Relaxed crystal structures

SrTaO3(SO4) (R-3m), relaxed in r2SCAN:
{"group": "R-3m", "cell": {"a": 5.51, "c": 29.582}, "sites": [["Sr", "6c", 0, 0, 0.2199], ["Ta", "6c", 0, 0, 0.3412], ["S", "6c", 0, 0, 0.1078], ["O", "6c", 0, 0, 0.0578], ["O", "18h", 0.1453, 0.8547, 0.1252], ["O", "18h", 0.1587, 0.8413, 0.293]]}

SrTaO3(SO4) (C2/m), relaxed in r2SCAN:
{"group": "C2/m", "cell": {"a": 5.087, "b": 37.725, "c": 5.34, "beta": 89}, "sites": [["Ta", "8j", 0.2554, 0.0497, 0.2487], ["O", "4i", 0.439, 0, 0.2045], ["O", "4i", 0.2315, 0, 0.4089], ["O", "4g", 0, 0.0402, 0], ["O", "4h", 0, 0.5683, 0.5], ["O", "4g", 0, 0.569, 0], ["O", "4h", 0, 0.0607, 0.5], ["S", "4g", 0, 0.1331, 0], ["Sr", "4h", 0, 0.6329, 0.5], ["O", "8j", 0.1106, 0.111, 0.2025], ["O", "8j", 0.2148, 0.1553, 0.8923], ["S", "4h", 0, 0.2108, 0.5], ["Sr", "4g", 0, 0.7109, 0], ["O", "8j", 0.2239, 0.1889, 0.4076], ["O", "8j", 0.0895, 0.2326, 0.7145]]}

SrTaO3(SO4) (P-1), relaxed in r2SCAN:
{"group": "P-1", "cell": {"a": 4.861, "b": 5.339, "c": 22.224, "alpha": 96.63, "beta": 82.8, "gamma": 89.62}, "sites": [["Ta", "2i", 0.1873, 0.2653, 0.0852], ["Ta", "2i", 0.7239, 0.7512, 0.0775], ["O", "2i", 0.1065, 0.2478, 0.0032], ["O", "2i", 0.5249, 0.4497, 0.0687], ["O", "2i", 0.4073, 0.9566, 0.0774], ["O", "2i", -0.0058, 0.5799, 0.119], ["O", "2i", 0.883, 1.0644, 0.1188], ["S", "2i", 0.4081, 0.5031, 0.222], ["O", "2i", 0.311, 0.2895, 0.181], ["O", "2i", 0.496, 0.7188, 0.1878], ["O", "2i", 0.6354, 0.4086, 0.2518], ["O", "2i", 0.1698, 0.5981, 0.267], ["Sr", "2i", -0.0556, 0.959, 0.2206], ["S", "2i", 0.347, 1.0442, 0.3587], ["Sr", "2i", -0.1656, 0.5422, 0.3573], ["O", "2i", 0.5963, 0.922, 0.3199], ["O", "2i", 0.1469, 0.1345, 0.3199], ["O", "2i", 0.4383, 0.266, 0.3969], ["O", "2i", 0.2125, 0.856, 0.3958], ["O", "2i", 0.0902, 0.5272, 0.5155]]}

SrTaO3(SO4) (Cm), relaxed in r2SCAN:
{"group": "Cm", "cell": {"a": 5.109, "b": 37.695, "c": 5.317, "beta": 89.07}, "sites": [["Ta", "4b", 0.25, 0.0499, 0.25], ["Ta", "4b", 0.74, 0.05, 0.7575], ["O", "2a", 0.3275, 0, 0.2635], ["O", "2a", 0.7299, 0, 0.7065], ["O", "4b", 0.2647, 0.0159, 0.7653], ["O", "4b", 0.9375, 0.0452, 0.0582], ["O", "4b", 0.5153, 0.0685, 0.4835], ["O", "4b", 0.4522, 0.0692, -0.0202], ["O", "4b", 0.0194, 0.0587, 0.5382], ["S", "4b", -0.0423, 0.1335, 0.0449], ["Sr", "4b", 0.4323, 0.1323, 0.5705], ["O", "4b", 0.0828, 0.1113, 0.2394], ["O", "4b", 0.8686, 0.112, 0.8269], ["O", "4b", 0.1597, 0.1584, 0.9473], ["O", "4b", 0.7294, 0.1523, 0.1557], ["S", "4b", -0.0593, 0.2107, 0.5524], ["Sr", "4b", 0.4504, 0.2111, 0.0568], ["O", "4b", 0.1644, 0.1888, 0.4608], ["O", "4b", 0.7167, 0.1886, 0.6423], ["O", "4b", 0.0267, 0.2327, 0.7675], ["O", "4b", 0.8519, 0.2324, 0.3359]]}

SrTaO3(SO4) (P-1), relaxed in r2SCAN:
{"group": "P-1", "cell": {"a": 4.914, "b": 5.306, "c": 40.263, "alpha": 88, "beta": 87.04, "gamma": 89.61}, "sites": [["Ta", "2i", -0.0077, 0.1618, 0.034], ["Ta", "2i", 0.4805, 0.6607, 0.035], ["Ta", "2i", 0.4352, 0.5452, 0.1233], ["Ta", "2i", -0.0333, 0.034, 0.1213], ["O", "2i", 0.1665, 0.8368, 0.0142], ["O", "2i", 0.3214, 0.339, 0.0141], ["O", "2i", 0.6676, 0.9497, 0.0434], ["O", "2i", 0.7969, 0.45, 0.0438], ["O", "2i", 0.3286, 0.5844, 0.0787], ["O", "2i", 0.1139, 0.0858, 0.0774], ["O", "2i", 0.7658, 0.739, 0.1153], ["O", "2i", 0.6529, 0.2417, 0.1202], ["O", "2i", 0.2549, 0.8367, 0.1428], ["O", "2i", 0.145, 0.3249, 0.1424], ["S", "2i", 0.7119, 0.6996, 0.1983], ["O", "2i", 0.5997, 0.5101, 0.1763], ["O", "2i", 0.7824, 0.9397, 0.1793], ["O", "2i", -0.0479, 0.5925, 0.2141], ["O", "2i", 0.4954, 0.7666, 0.2233], ["Sr", "2i", 0.2483, 0.154, 0.1974], ["S", "2i", 0.6989, 0.1609, 0.2723], ["Sr", "2i", 0.1899, 0.6552, 0.2729], ["O", "2i", -0.0591, 0.0788, 0.2518], ["O", "2i", 0.4803, 0.2577, 0.2513], ["O", "2i", 0.779, 0.373, 0.293], ["O", "2i", 0.5986, -0.0609, 0.2928], ["S", "2i", 0.1644, 0.1387, 0.3481], ["Sr", "2i", 0.6622, 0.6398, 0.348], ["O", "2i", 0.2654, 0.3599, 0.3276], ["O", "2i", 0.0824, -0.0731, 0.3277], ["O", "2i", 0.3855, 0.0425, 0.369], ["O", "2i", -0.075, 0.2252, 0.3687], ["S", "2i", 0.1308, 0.6204, 0.4222], ["Sr", "2i", 0.6345, 0.1186, 0.4214], ["O", "2i", 0.3649, 0.5199, 0.4014], ["O", "2i", -0.082, 0.7312, 0.4007], ["O", "2i", 0.2322, 0.8219, 0.4426], ["O", "2i", 0.0078, 0.4098, 0.4425], ["O", "2i", 0.7339, -0.1647, 0.4911], ["O", "2i", 0.4322, 0.2577, 0.4892]]}

SrTaO3(SO4) (P1), relaxed in r2SCAN:
{"group": "P1", "cell": {"a": 4.892, "b": 5.384, "c": 40.625, "alpha": 90.21, "beta": 89.1, "gamma": 90}, "sites": [["Ta", "1a", 0.007, 0.171, 0.0327], ["Ta", "1a", 0.4969, 0.6687, 0.0337], ["Ta", "1a", 0.4781, 0.5848, 0.1211], ["Ta", "1a", 0.0084, 0.0733, 0.119], ["Ta", "1a", 0.007, -0.1749, -0.0343], ["Ta", "1a", -0.4829, -0.6726, -0.0353], ["Ta", "1a", -0.4641, -0.5887, -0.1227], ["Ta", "1a", 0.0056, -0.0772, -0.1206], ["O", "1a", 0.1797, 0.8412, 0.0133], ["O", "1a", 0.3302, 0.3431, 0.0131], ["O", "1a", 0.6897, 0.9553, 0.0422], ["O", "1a", 0.8129, 0.4558, 0.0424], ["O", "1a", 0.357, 0.6073, 0.0769], ["O", "1a", 0.1442, 0.1106, 0.0756], ["O", "1a", 0.8042, 0.7804, 0.1129], ["O", "1a", 0.6995, 0.2854, 0.1179], ["O", "1a", 0.3032, 0.8803, 0.1397], ["O", "1a", 0.1974, 0.3669, 0.14], ["O", "1a", -0.1656, -0.845, -0.0148], ["O", "1a", -0.3162, -0.347, -0.0146], ["O", "1a", -0.6757, -0.9592, -0.0437], ["O", "1a", -0.7989, -0.4597, -0.044], ["O", "1a", -0.343, -0.6111, -0.0785], ["O", "1a", -0.1301, -0.1145, -0.0772], ["O", "1a", -0.7902, -0.7842, -0.1145], ["O", "1a", -0.6855, -0.2893, -0.1195], ["O", "1a", -0.2894, -0.8844, -0.1412], ["O", "1a", -0.1834, -0.3708, -0.1416], ["S", "1a", 0.7805, 0.7622, 0.1951], ["O", "1a", 0.6568, 0.5702, 0.1734], ["O", "1a", 0.8461, 0.9938, 0.1762], ["O", "1a", 0.0255, 0.6591, 0.2104], ["O", "1a", 0.5729, 0.8381, 0.22], ["Sr", "1a", 0.3238, 0.2107, 0.1936], ["S", "1a", -0.7663, -0.7662, -0.1967], ["O", "1a", -0.6418, -0.5745, -0.175], ["O", "1a", -0.8328, -0.9976, -0.1777], ["O", "1a", -0.0108, -0.662, -0.2119], ["O", "1a", -0.5584, -0.8433, -0.2215], ["Sr", "1a", -0.3096, -0.2153, -0.1952], ["S", "1a", 0.7955, 0.2425, 0.2669], ["O", "1a", 0.6773, 0.0457, 0.2883], ["O", "1a", 0.9026, 0.4421, 0.2886], ["O", "1a", 1.0246, 0.1381, 0.247], ["O", "1a", 0.5808, 0.3486, 0.246], ["Sr", "1a", 0.2865, 0.7389, 0.2698], ["S", "1a", -0.7825, -0.2455, -0.2684], ["O", "1a", -0.6526, -0.0553, -0.29], ["O", "1a", -0.9004, -0.4391, -0.2903], ["O", "1a", -1.007, -0.1332, -0.2486], ["O", "1a", -0.5728, -0.3589, -0.2475], ["Sr", "1a", -0.2745, -0.7424, -0.2716], ["S", "1a", 0.2815, 0.7447, 0.3496], ["O", "1a", 0.3984, 0.5466, 0.328], ["O", "1a", 0.1704, 0.9417, 0.328], ["O", "1a", 0.0568, 0.6381, 0.3699], ["O", "1a", 0.5007, 0.8523, 0.3699], ["Sr", "1a", 0.7814, 0.2443, 0.3466], ["S", "1a", -0.2674, -0.7483, -0.3514], ["O", "1a", -0.4279, -0.5767, -0.3294], ["O", "1a", -0.1134, -0.9195, -0.3294], ["O", "1a", -0.0754, -0.5987, -0.3714], ["O", "1a", -0.4536, -0.8983, -0.3715], ["Sr", "1a", -0.7672, -0.2477, -0.3475], ["S", "1a", 0.2722, 0.2465, 0.4198], ["O", "1a", 0.3931, 0.0552, 0.4415], ["O", "1a", 0.1455, 0.439, 0.4415], ["O", "1a", 0.4927, 0.3591, 0.3995], ["O", "1a", 0.057, 0.133, 0.3995], ["Sr", "1a", 0.7719, 0.7466, 0.4231], ["S", "1a", -0.2388, 0.7485, 0.5029], ["O", "1a", 0.607, 0.5766, 0.4809], ["O", "1a", 0.9216, 0.9194, 0.4809], ["O", "1a", 0.9475, 0.5991, 0.5229], ["O", "1a", 0.5692, 0.8988, 0.5229], ["Sr", "1a", 0.2619, 0.2486, 0.4989], ["O", "1a", 0.0247, 0.086, 0.5664], ["O", "1a", 0.4759, 0.4147, 0.5662], ["O", "1a", 0.0188, 0.9149, 0.5853], ["O", "1a", 0.47, 0.5866, 0.5851]]}

SrTaO3(SO4) (P-1), relaxed in r2SCAN:
{"group": "P-1", "cell": {"a": 4.973, "b": 5.331, "c": 41.454, "alpha": 90.25, "beta": 88.85, "gamma": 89.92}, "sites": [["Ta", "2i", -0.0014, 0.1747, 0.0327], ["Ta", "2i", 0.4903, 0.673, 0.0335], ["Ta", "2i", 0.4683, 0.5883, 0.1193], ["Ta", "2i", -0.0021, 0.077, 0.1177], ["O", "2i", 0.1717, 0.8428, 0.014], ["O", "2i", 0.3234, 0.3443, 0.0138], ["O", "2i", 0.6819, 0.9609, 0.0418], ["O", "2i", 0.8044, 0.4612, 0.0419], ["O", "2i", 0.3537, 0.6093, 0.0759], ["O", "2i", 0.128, 0.1146, 0.0749], ["O", "2i", 0.7929, 0.7838, 0.112], ["O", "2i", 0.6908, 0.2892, 0.1174], ["O", "2i", 0.2936, 0.8864, 0.1369], ["O", "2i", 0.1876, 0.3729, 0.1379], ["S", "2i", 0.7664, 0.7685, 0.192], ["O", "2i", 0.6277, 0.5828, 0.1713], ["O", "2i", 0.8508, 0.9952, 0.1733], ["O", "2i", -0.0062, 0.645, 0.2077], ["O", "2i", 0.575, 0.8619, 0.2171], ["Sr", "2i", 0.304, 0.2236, 0.1917], ["S", "2i", 0.2859, 0.2426, 0.2701], ["Sr", "2i", 0.792, 0.7393, 0.27], ["O", "2i", 0.4722, 0.3867, 0.2489], ["O", "2i", 0.0977, 0.1031, 0.2493], ["O", "2i", 0.4377, 0.0672, 0.2906], ["O", "2i", 0.132, 0.4161, 0.2917], ["S", "2i", 0.7764, 0.7437, 0.348], ["Sr", "2i", 0.277, 0.2433, 0.3487], ["O", "2i", 0.9414, 0.9103, 0.3271], ["O", "2i", 0.6177, 0.5766, 0.327], ["O", "2i", 0.9502, 0.592, 0.369], ["O", "2i", 0.5958, 0.8964, 0.3692], ["S", "2i", 0.2636, 0.2465, 0.4269], ["Sr", "2i", 0.7637, 0.7462, 0.4247], ["O", "2i", 0.4423, 0.4015, 0.4054], ["O", "2i", 0.0919, 0.0896, 0.4055], ["O", "2i", 0.4292, 0.0801, 0.4467], ["O", "2i", 0.0914, 0.4148, 0.4467], ["O", "2i", 0.5181, 0.5872, 0.4911], ["O", "2i", -0.0133, 0.912, 0.4911]]}

SrTaO3(SO4) (P-1), relaxed in r2SCAN:
{"group": "P-1", "cell": {"a": 4.799, "b": 5.496, "c": 40.445, "alpha": 85.83, "beta": 86.43, "gamma": 89.88}, "sites": [["Ta", "2i", 0.2283, 0.1687, 0.043], ["Ta", "2i", 0.7374, 0.6628, 0.0434], ["Ta", "2i", 0.2251, 0.4543, 0.1132], ["Ta", "2i", 0.7093, 0.9595, 0.1118], ["O", "2i", 0.9045, 0.7542, 0.0001], ["O", "2i", 0.5416, 0.3924, 0.0333], ["O", "2i", 0.4294, 0.8948, 0.0337], ["O", "2i", 0.0361, 0.4729, 0.063], ["O", "2i", 0.9027, 0.974, 0.0658], ["O", "2i", 0.3914, 0.1544, 0.0914], ["O", "2i", 0.5239, 0.6632, 0.0905], ["O", "2i", 0.8933, 0.2296, 0.1238], ["O", "2i", 0.9717, 0.7146, 0.1256], ["O", "2i", 0.3663, 0.4008, 0.1525], ["S", "2i", 0.3278, 0.913, 0.1894], ["O", "2i", 0.4916, 0.896, 0.1561], ["O", "2i", 0.0442, 0.9899, 0.184], ["O", "2i", 0.3279, 0.6679, 0.2069], ["O", "2i", 0.4805, 0.0796, 0.2088], ["Sr", "2i", 0.8197, 0.4225, 0.1885], ["S", "2i", 0.8678, 0.3704, 0.2715], ["O", "2i", -0.012, 0.1852, 0.25], ["O", "2i", 0.7638, 0.5766, 0.2496], ["O", "2i", 0.0835, 0.4669, 0.2917], ["O", "2i", 0.6313, 0.2576, 0.2924], ["Sr", "2i", 0.3731, 0.8708, 0.269], ["S", "2i", 0.8326, 0.8349, 0.3423], ["O", "2i", 0.0619, 0.9603, 0.3217], ["O", "2i", 0.6248, 0.731, 0.3218], ["O", "2i", 0.9513, 0.6373, 0.3642], ["O", "2i", 0.6908, 1.0091, 0.3642], ["Sr", "2i", 0.3294, 0.3326, 0.3456], ["S", "2i", 0.2886, 0.2898, 0.4261], ["O", "2i", 0.4647, 0.4663, 0.4039], ["O", "2i", 0.1356, 0.1366, 0.404], ["O", "2i", 0.4666, 0.1275, 0.4463], ["O", "2i", 0.0896, 0.4307, 0.4463], ["Sr", "2i", 0.7905, 0.7919, 0.4221], ["O", "2i", 0.5166, 0.5906, 0.4909], ["O", "2i", 0.9929, 0.9193, 0.4909]]}

SrTaO3(SO4) (P1), relaxed in r2SCAN:
{"group": "P1", "cell": {"a": 5.152, "b": 5.108, "c": 10.607, "alpha": 96.96, "beta": 89.73, "gamma": 90.31}, "sites": [["Ta", "1a", 0.513, 0.422, -0.005], ["Ta", "1a", 0.9999, 0.9061, -0.0327], ["O", "1a", 0.2017, 0.2326, -0.0034], ["O", "1a", 0.324, 0.6968, -0.071], ["O", "1a", 0.6809, 0.1178, -0.0845], ["O", "1a", 0.7964, 0.6015, -0.0949], ["S", "1a", 0.1015, 0.1209, -0.3396], ["O", "1a", 0.2508, 0.3531, -0.2901], ["O", "1a", 0.0692, 0.936, -0.2391], ["O", "1a", 0.8425, 0.1817, -0.3868], ["O", "1a", 0.2491, -0.0389, -0.4416], ["Sr", "1a", 0.5605, 0.7482, -0.2812], ["S", "1a", 0.4815, 0.4488, 0.3191], ["O", "1a", 0.5592, 0.483, 0.1799], ["O", "1a", 0.2058, 0.5115, 0.3363], ["O", "1a", 0.5224, 0.1727, 0.3366], ["O", "1a", 0.6521, 0.6276, 0.3987], ["O", "1a", 0.8226, 0.9629, 0.1331], ["O", "1a", 0.0608, 0.8007, 0.1372], ["Sr", "1a", -0.01, -0.0089, 0.3583]]}

SrTaO3(SO4) (P1), relaxed in r2SCAN:
{"group": "P1", "cell": {"a": 4.895, "b": 5.389, "c": 41.157, "alpha": 89.59, "beta": 89.52, "gamma": 90.02}, "sites": [["Ta", "1a", 0.007, 0.171, 0.0327], ["Ta", "1a", 0.4974, 0.67, 0.0336], ["Ta", "1a", 0.4845, 0.5791, 0.1198], ["Ta", "1a", 0.0139, 0.0676, 0.1179], ["Ta", "1a", 0.0035, -0.1683, -0.0338], ["Ta", "1a", -0.4878, -0.6667, -0.0339], ["Ta", "1a", -0.4596, -0.5805, -0.1202], ["Ta", "1a", -0.0113, -0.0805, -0.1202], ["O", "1a", 0.1799, 0.8439, 0.0133], ["O", "1a", 0.3299, 0.3456, 0.0132], ["O", "1a", 0.6912, 0.9554, 0.042], ["O", "1a", 0.8138, 0.4555, 0.042], ["O", "1a", 0.3607, 0.6047, 0.0761], ["O", "1a", 0.1474, 0.1084, 0.075], ["O", "1a", 0.8095, 0.7759, 0.1115], ["O", "1a", 0.7061, 0.2806, 0.1165], ["O", "1a", 0.3105, 0.8729, 0.138], ["O", "1a", 0.2054, 0.3596, 0.1384], ["O", "1a", -0.1677, -0.8413, -0.0144], ["O", "1a", -0.318, -0.3414, -0.0142], ["O", "1a", -0.6792, -0.9523, -0.0429], ["O", "1a", -0.8032, -0.4527, -0.0432], ["O", "1a", -0.3476, -0.6028, -0.0765], ["O", "1a", -0.1293, -0.1034, -0.0765], ["O", "1a", -0.7745, -0.7956, -0.1201], ["O", "1a", -0.6969, -0.2957, -0.1203], ["O", "1a", -0.2759, -0.8628, -0.1396], ["O", "1a", -0.1932, -0.3624, -0.1398], ["S", "1a", 0.7915, 0.7521, 0.1926], ["O", "1a", 0.6663, 0.5617, 0.1712], ["O", "1a", 0.8557, 0.9849, 0.1738], ["O", "1a", 0.0376, 0.6484, 0.2076], ["O", "1a", 0.5857, 0.8264, 0.2171], ["Sr", "1a", 0.3342, 0.2013, 0.1916], ["S", "1a", 0.812, 0.2272, 0.2635], ["O", "1a", 0.6952, 0.0288, 0.2846], ["O", "1a", 0.9206, 0.425, 0.2849], ["O", "1a", 0.0394, 0.1241, 0.2439], ["O", "1a", 0.5962, 0.3347, 0.2429], ["Sr", "1a", 0.3038, 0.7234, 0.2667], ["S", "1a", 0.3033, 0.7223, 0.3452], ["O", "1a", 0.4182, 0.5259, 0.3238], ["O", "1a", 0.1915, 0.921, 0.3238], ["O", "1a", 0.0798, 0.6149, 0.3652], ["O", "1a", 0.5238, 0.8274, 0.3652], ["Sr", "1a", 0.8031, 0.2222, 0.3426], ["S", "1a", 0.2982, 0.2183, 0.4145], ["O", "1a", 0.4104, 0.0197, 0.4358], ["O", "1a", 0.1829, 0.4146, 0.4358], ["O", "1a", 0.5213, 0.3261, 0.3944], ["O", "1a", 0.078, 0.1128, 0.3944], ["Sr", "1a", 0.7981, 0.7182, 0.4177], ["S", "1a", 0.7924, 0.7139, 0.4961], ["O", "1a", 0.6792, 0.5179, 0.4748], ["O", "1a", 0.9087, 0.9122, 0.4748], ["O", "1a", 1.0126, 0.6054, 0.516], ["O", "1a", 0.5694, 0.8202, 0.516], ["Sr", "1a", 0.2926, 0.214, 0.4938], ["S", "1a", 0.7874, 0.2101, 0.566], ["O", "1a", 1.0065, 0.0988, 0.5457], ["O", "1a", 0.5712, 0.3236, 0.5457], ["O", "1a", 0.9093, 0.4018, 0.5872], ["O", "1a", 0.6626, 0.0162, 0.5872], ["Sr", "1a", 0.2873, 0.71, 0.5682], ["S", "1a", 0.2818, 0.7059, 0.6462], ["O", "1a", 0.4326, 0.5308, 0.625], ["O", "1a", 0.134, 0.8834, 0.625], ["O", "1a", 0.4719, 0.8437, 0.6673], ["O", "1a", 0.0886, 0.5658, 0.6673], ["Sr", "1a", 0.7818, 0.2059, 0.6462], ["S", "1a", 0.776, 0.2017, 0.7248], ["O", "1a", 0.9624, 0.0552, 0.7033], ["O", "1a", 0.593, 0.3507, 0.7032], ["O", "1a", 0.938, 0.3728, 0.7448], ["O", "1a", 0.6109, 0.0285, 0.7447], ["Sr", "1a", 0.2763, 0.7017, 0.7234], ["O", "1a", 0.0525, 0.8816, 0.7888], ["O", "1a", 0.1602, -0.0397, 0.8128], ["O", "1a", 0.4894, 0.5152, 0.789], ["O", "1a", 0.3739, 0.4353, 0.8128]]}

SrTaO3(SO4) (P-1), relaxed in r2SCAN:
{"group": "P-1", "cell": {"a": 4.914, "b": 5.246, "c": 44.948, "alpha": 91.22, "beta": 89.34, "gamma": 88.88}, "sites": [["Ta", "2i", 0.007, 0.1748, 0.0306], ["Ta", "2i", 0.4939, 0.6764, 0.0315], ["Ta", "2i", 0.4765, 0.5914, 0.1106], ["Ta", "2i", 0.0083, 0.0779, 0.1086], ["O", "2i", 0.1698, 0.8403, 0.0125], ["O", "2i", 0.3281, 0.3436, 0.0127], ["O", "2i", 0.6799, 0.9727, 0.0388], ["O", "2i", 0.8162, 0.4731, 0.0394], ["O", "2i", 0.3576, 0.6158, 0.0706], ["O", "2i", 0.1402, 0.1134, 0.0693], ["O", "2i", 0.8094, 0.7763, 0.1036], ["O", "2i", 0.6894, 0.2811, 0.1081], ["O", "2i", 0.3066, 0.895, 0.1284], ["O", "2i", 0.1908, 0.3809, 0.1271], ["S", "2i", 0.8051, 0.7667, 0.1771], ["O", "2i", 0.6523, 0.5798, 0.1585], ["O", "2i", 0.8435, 1.0109, 0.1605], ["O", "2i", 0.0648, 0.6585, 0.1861], ["O", "2i", 0.6288, 0.8408, 0.2029], ["Sr", "2i", 0.3321, 0.2112, 0.1757], ["S", "2i", 0.0706, 0.3343, 0.2564], ["Sr", "2i", 0.5572, 0.8598, 0.2574], ["O", "2i", 0.2079, 0.2089, 0.2302], ["O", "2i", 0.1829, 0.2033, 0.2828], ["O", "2i", 0.1238, 0.6108, 0.258], ["O", "2i", 0.7724, 0.3028, 0.255], ["S", "2i", 0.7309, 0.7144, 0.338], ["Sr", "2i", 0.2332, 0.1973, 0.3377], ["O", "2i", 0.6092, 0.8414, 0.3119], ["O", "2i", 0.6015, 0.842, 0.3646], ["O", "2i", 0.029, 0.7467, 0.3383], ["O", "2i", 0.6778, 0.4373, 0.3374], ["S", "2i", 0.0567, 0.3438, 0.42], ["Sr", "2i", 0.5256, 0.8888, 0.4182], ["O", "2i", 0.1775, 0.2252, 0.3921], ["O", "2i", 0.1809, 0.2076, 0.4448], ["O", "2i", 0.1118, 0.6215, 0.4212], ["O", "2i", 0.7568, 0.317, 0.42], ["O", "2i", 0.7059, 0.8258, 0.4777], ["O", "2i", 0.9208, 0.7448, 0.4865]]}

SrTaO3(SO4) (P-1), relaxed in r2SCAN:
{"group": "P-1", "cell": {"a": 4.909, "b": 5.374, "c": 40.966, "alpha": 90.57, "beta": 89.48, "gamma": 90.02}, "sites": [["Ta", "2i", 0.0016, 0.1749, 0.0332], ["Ta", "2i", 0.4919, 0.6727, 0.0341], ["Ta", "2i", 0.478, 0.5927, 0.1208], ["Ta", "2i", 0.0077, 0.0813, 0.1188], ["O", "2i", 0.1733, 0.8437, 0.014], ["O", "2i", 0.324, 0.3455, 0.0138], ["O", "2i", 0.6852, 0.9599, 0.0425], ["O", "2i", 0.808, 0.4604, 0.0428], ["O", "2i", 0.3551, 0.6129, 0.077], ["O", "2i", 0.1401, 0.1165, 0.0758], ["O", "2i", 0.8027, 0.7881, 0.1128], ["O", "2i", 0.6994, 0.2933, 0.1177], ["O", "2i", 0.3033, 0.8889, 0.1392], ["O", "2i", 0.1986, 0.3758, 0.1396], ["S", "2i", 0.7824, 0.7751, 0.1941], ["O", "2i", 0.6582, 0.5812, 0.1727], ["O", "2i", 0.8494, 1.0053, 0.1753], ["O", "2i", 0.0263, 0.6717, 0.2095], ["O", "2i", 0.5754, 0.8538, 0.2186], ["Sr", "2i", 0.3238, 0.2257, 0.1931], ["S", "2i", 0.7994, 0.2575, 0.266], ["O", "2i", 0.6725, 0.0654, 0.287], ["O", "2i", 0.9171, 0.453, 0.2876], ["O", "2i", 0.023, 0.1465, 0.2461], ["O", "2i", 0.5888, 0.3696, 0.2452], ["Sr", "2i", 0.2899, 0.7536, 0.2676], ["S", "2i", 0.2892, 0.7632, 0.3463], ["Sr", "2i", 0.7883, 0.2627, 0.3461], ["O", "2i", 0.4386, 0.5842, 0.3251], ["O", "2i", 0.1436, 0.9398, 0.3251], ["O", "2i", 0.4795, 0.9022, 0.3677], ["O", "2i", 0.095, 0.6264, 0.3675], ["S", "2i", 0.7827, 0.2677, 0.4252], ["Sr", "2i", 0.2809, 0.7671, 0.4237], ["O", "2i", 0.9726, 0.1228, 0.4036], ["O", "2i", 0.5979, 0.4127, 0.4037], ["O", "2i", 0.9395, 0.4431, 0.4457], ["O", "2i", 0.6215, 0.0922, 0.4451], ["O", "2i", 0.4868, 0.5891, 0.4914], ["O", "2i", 0.0949, 0.9918, 0.4907]]}

SrSO4 (Pbcn), relaxed in r2SCAN:
{"group": "Pbcn", "cell": {"a": 4.784, "b": 12.521, "c": 5.402}, "sites": [["Sr", "4c", 0, 0.1248, 0.25], ["S", "4c", 0, 0.3856, 0.25], ["O", "8d", 0.1167, 0.3154, 0.0537], ["O", "8d", 0.225, 0.4517, 0.358]]}

SrTaO3(SO4) (Aea2), relaxed in r2SCAN:
{"group": "Aea2", "cell": {"a": 6.609, "b": 22.383, "c": 7.494}, "sites": [["Sr", "8b", 0.0967, 0.164, 0], ["Ta", "8b", 0.2189, 0.477, 0.495], ["S", "8b", 0.087, 0.3299, 0.0002], ["O", "8b", 0.035, 0.0315, 0.5513], ["O", "8b", 0.0441, 0.1638, 0.3416], ["O", "8b", 0.045, 0.1664, 0.6591], ["O", "8b", 0.0684, 0.0516, 0.9812], ["O", "8b", 0.2033, 0.2739, 0.9964], ["O", "8b", 0.2097, 0.4665, 0.7561], ["O", "8b", 0.2434, 0.3781, 0.0051]]}

Sr2Ta2O5(SO4)2 (Cmce), relaxed in r2SCAN:
{"group": "Cmce", "cell": {"a": 7.509, "b": 22.405, "c": 6.603}, "sites": [["Sr", "8f", 0, 0.1647, 0.4082], ["Ta", "8f", 0, 0.0218, 0.7227], ["S", "8f", 0, 0.17, 0.917], ["O", "4a", 0, 0, 0], ["O", "8e", 0.25, 0.4628, 0.25], ["O", "8f", 0, 0.0517, 0.4169], ["O", "8f", 0, 0.1212, 0.7636], ["O", "8f", 0, 0.2257, 0.7985], ["O", "16g", 0.1585, 0.1655, 0.0489]]}
